Relaxed point defects in Mg5Al9InTe20 (I-4)

Each is one defect in a periodic cell, named by the atoms that it adds and removes. Nearby atoms may have rearranged, and its site needn't be the most stable one. Unless it was free, the lattice is the bulk crystal's, which may come from another functional.

Al in place of one Mg atom (Al37In4Mg19Te80, charge +1), relaxed in r2SCAN+rVV10:
140
Lattice="0 13.7602 -11.9695 13.7602 0 -11.9695 -13.7602 0 -11.9695" pbc="T T T"
Te 0.58 11.713 -31.276
Al -4.126 12.395 -29.96
Al 1.39 9.614 -29.896
Te -0.736 8.79 -28.603
Te 3.55 10.38 -28.606
Te -2.054 13.198 -28.575
Te -6.225 11.526 -28.546
Mg -1.333 11.001 -26.979
Al 2.717 12.302 -27.016
Al 0.003 6.893 -26.933
Mg 4.126 8.223 -26.888
Al -5.412 9.603 -26.855
Te 0.851 11.559 -25.404
Te -1.907 6.145 -25.287
Te 1.909 7.631 -25.277
Te 6.31 8.934 -25.276
Te -3.486 10.416 -25.265
Te -9.089 13.135 -25.317
Te 4.638 13.126 -25.331
Al 2.746 5.524 -23.962
Al -2.735 8.257 -23.96
Al -8.237 11.015 -23.917
Al 5.503 11.026 -23.917
Te -3.35 3.515 -22.641
Te 0.626 4.671 -22.561
Te 4.823 6.325 -22.578
Te 8.936 7.437 -22.579
Te -4.827 7.451 -22.602
Te -10.411 10.247 -22.642
Te 3.343 10.274 -22.613
Te -6.13 11.852 -22.601
Te 7.616 11.851 -22.591
Te 2.089 0.811 -22.538
Te -0.635 9.124 -22.547
Te -2.201 12.91 -22.474
Te 11.674 12.951 -22.538
Mg 5.559 4.134 -20.99
Al -4.162 5.443 -21.037
Al -9.596 8.32 -21.037
Al 4.159 8.349 -21.024
Mg -5.537 9.636 -20.989
Mg 8.203 9.628 -20.99
Mg -2.759 1.389 -20.925
Al 1.395 2.746 -20.887
In -0.002 6.904 -20.933
Al -1.459 11.045 -20.862
Al 12.368 11.017 -20.887
Mg -10.998 12.373 -20.925
Mg 2.76 12.428 -20.899
Te -6.023 4.686 -19.429
Te 7.742 4.673 -19.402
Te -7.734 9.075 -19.427
Te 6.021 9.086 -19.401
Te -4.951 0.74 -19.325
Te -0.577 2.05 -19.307
Te 3.366 3.503 -19.336
Te -2.237 6.246 -19.346
Te -11.523 7.517 -19.347
Te 2.235 7.536 -19.334
Te -3.38 10.211 -19.272
Te 10.396 10.258 -19.337
Te 0.564 11.706 -19.304
Te -8.807 13.023 -19.324
Te 4.972 13.024 -19.275
Al 4.128 1.366 -17.988
Mg -6.879 6.88 -17.954
Mg 6.881 6.879 -17.954
Al -4.147 12.372 -17.983
Al -1.388 4.148 -17.925
Al 1.366 9.634 -17.919
Te 2.055 0.564 -16.604
Te -7.515 2.239 -16.562
Te 6.226 2.236 -16.574
Te -3.549 3.381 -16.637
Te 10.258 3.366 -16.572
Te -13.021 4.953 -16.586
Te 0.738 4.972 -16.632
Te -0.739 8.808 -16.585
Te 3.503 10.395 -16.572
Te -6.244 11.524 -16.563
Te -2.048 13.181 -16.601
Te -9.075 6.025 -16.48
Te 4.673 6.02 -16.507
Te -4.685 7.737 -16.48
Te 9.087 7.741 -16.508
In -6.857 0.003 -14.976
In 6.858 -0.001 -14.975
Al 11.017 1.394 -15.021
Al -2.716 1.46 -15.047
Mg -12.371 2.762 -14.985
Mg 1.334 2.761 -15.009
Al 0 6.869 -14.963
Mg -1.388 11 -14.983
Al 2.746 12.368 -15.022
Al -8.318 4.164 -14.871
Al 5.413 4.159 -14.884
Mg -4.125 5.539 -14.919
Mg 9.628 5.559 -14.918
Mg 4.134 8.203 -14.917
Al -5.442 9.598 -14.871
Te -4.637 0.637 -13.362
Te 12.952 2.089 -13.371
Te -0.849 2.199 -13.435
Te 0.811 11.674 -13.371
Te 9.091 0.626 -13.348
Te 3.487 3.345 -13.294
Te -10.246 3.35 -13.268
Te -6.31 4.828 -13.307
Te 7.436 4.824 -13.33
Te -1.908 6.132 -13.308
Te 1.91 7.619 -13.316
Te 6.326 8.938 -13.33
Te -3.514 10.41 -13.267
Mg 0 -0.001 -11.969
Al 2.735 5.504 -11.991
Al -2.745 8.238 -11.991
Al -5.503 2.736 -11.948
Al 8.238 2.746 -11.948
Te -7.617 1.909 -10.622
Te 6.131 1.908 -10.632
Te -3.343 3.487 -10.644
Te 0.636 4.638 -10.578
Te 4.827 6.311 -10.631
Te -0.625 9.091 -10.591
Te 2.2 0.851 -10.505
Al -4.158 5.413 -9.055
Al -6.867 -0.001 -8.976
Al 6.869 0.002 -8.976
Mg 5.539 4.125 -9.02
In 0.002 6.858 -8.964
Mg -2.759 1.334 -8.93
Al 1.46 2.717 -8.893
Te -2.234 6.226 -7.364
Te -4.971 0.738 -7.305
Te -0.563 2.056 -7.334
Te 3.381 3.55 -7.303
Al 4.148 1.39 -6.013
Al -1.366 4.128 -5.95
Te 2.049 0.579 -4.633
Al 0.001 0.001 0

Mg in place of one In atom (Al36In3Mg21Te80, charge -1), relaxed in r2SCAN+rVV10:
140
Lattice="0 13.7602 -11.9695 13.7602 0 -11.9695 -13.7602 0 -11.9695" pbc="T T T"
Te 0.569 11.696 -31.269
Al 1.377 9.616 -29.89
Al -4.143 12.382 -29.948
Te -0.734 8.785 -28.578
Te 3.542 10.37 -28.597
Te -2.063 13.187 -28.567
Mg -1.343 10.997 -26.961
Al 2.719 12.308 -27.019
Al -0.001 6.878 -26.911
Mg 4.114 8.211 -26.875
In -6.881 13.759 -26.931
Al -5.423 9.603 -26.841
Te 0.86 11.558 -25.408
Te -1.917 6.156 -25.267
Te 1.914 7.602 -25.269
Te 6.311 8.944 -25.285
Te -3.505 10.423 -25.261
Te -9.115 13.119 -25.329
Te 4.646 13.111 -25.332
Mg 0.003 0.009 -23.935
Al 2.712 5.476 -23.928
Al -2.714 8.282 -23.927
Al -8.257 11.02 -23.913
Al 5.496 11.016 -23.896
Mg -0.004 13.748 -23.937
Te -3.347 3.501 -22.603
Te 4.819 6.321 -22.592
Te -4.821 7.436 -22.592
Te 8.94 7.45 -22.594
Te -10.42 10.259 -22.615
Te 3.345 10.256 -22.603
Te -6.142 11.845 -22.597
Te 7.621 11.856 -22.604
Te 2.201 0.826 -22.464
Te 0.643 4.663 -22.523
Te -0.645 9.094 -22.521
Te -2.202 12.932 -22.465
Te 11.564 12.913 -22.468
Mg 5.526 4.136 -20.994
Al -4.14 5.441 -20.991
Al -9.597 8.331 -21.033
Al 4.138 8.316 -20.991
Mg -5.527 9.622 -20.992
Mg 8.222 9.641 -20.992
Mg -2.742 1.353 -20.898
Al 1.437 2.739 -20.901
Mg -0.001 6.879 -20.947
Al -1.439 11.019 -20.902
Al 12.307 11.044 -20.859
Mg -10.999 12.414 -20.898
Mg 2.742 12.406 -20.899
Te -6.052 4.678 -19.427
Te 7.726 4.685 -19.425
Te -2.215 6.234 -19.37
Te 2.212 7.525 -19.37
Te -7.728 9.071 -19.424
Te 6.051 9.078 -19.427
Te -4.967 0.737 -19.295
Te -0.557 2.058 -19.299
Te 3.377 3.531 -19.289
Te -11.526 7.522 -19.349
Te -3.378 10.226 -19.289
Te 10.378 10.221 -19.278
Te 0.556 11.699 -19.3
Te -8.784 13.017 -19.288
Te 4.966 13.021 -19.295
Al 4.137 1.382 -17.993
Al -1.402 4.166 -17.965
Mg -6.871 6.874 -17.955
Mg 6.871 6.882 -17.955
Al 1.401 9.593 -17.963
Al -4.139 12.378 -17.997
Te 2.062 0.567 -16.607
Te -7.522 2.233 -16.562
Te 6.231 2.232 -16.56
Te -3.544 3.376 -16.632
Te 10.214 3.386 -16.629
Te -13.027 4.972 -16.609
Te 0.723 4.964 -16.624
Te -0.726 8.796 -16.625
Te 3.544 10.383 -16.631
Te -6.232 11.528 -16.561
Te 7.518 11.523 -16.563
Te -2.067 13.192 -16.606
Te -9.067 6.031 -16.484
Te 4.679 6.019 -16.485
Te -4.682 7.74 -16.485
Te 9.065 7.727 -16.483
Al -2.724 1.457 -15.051
Al 2.723 12.301 -15.05
In 6.878 -0.001 -14.962
Al 11.039 1.451 -15.049
Mg -12.42 2.76 -14.992
Mg 1.333 2.765 -15.016
Al 0 6.881 -14.982
Mg -1.334 10.995 -15.015
Al -8.34 4.155 -14.872
Al 5.428 4.16 -14.873
Mg -4.12 5.537 -14.932
Mg 9.644 5.546 -14.905
Mg 4.118 8.221 -14.931
Al -5.431 9.599 -14.873
Te -4.646 0.64 -13.362
Te 9.111 0.648 -13.364
Te -0.847 2.183 -13.439
Te 12.899 2.198 -13.438
Te 0.847 11.575 -13.439
Te -10.258 3.335 -13.292
Te 3.493 3.335 -13.294
Te -6.31 4.819 -13.325
Te 7.447 4.814 -13.315
Te -1.908 6.148 -13.316
Te 1.906 7.614 -13.314
Te 6.307 8.94 -13.324
Te -3.494 10.423 -13.295
Al 2.737 5.501 -12.003
Al -2.739 8.258 -12.002
Al -5.505 2.738 -11.946
Al 8.262 2.741 -11.926
Te -7.618 1.913 -10.628
Te 6.135 1.903 -10.635
Te -3.343 3.498 -10.646
Te 0.644 4.642 -10.574
Te 4.816 6.308 -10.622
Te -0.645 9.116 -10.574
Te 2.194 0.846 -10.498
Al -4.167 5.427 -9.065
Al -6.88 -0.001 -8.978
Al 6.879 0 -8.975
Mg 5.536 4.118 -9.023
In -0.002 6.879 -8.977
Mg -2.762 1.343 -8.93
Al 1.451 2.714 -8.889
Te -2.239 6.235 -7.38
Te -4.978 0.745 -7.318
Te -0.572 2.063 -7.329
Te 3.38 3.537 -7.308
Al 4.14 1.375 -6.009
Al -1.38 4.143 -5.95
Te 2.059 0.57 -4.629
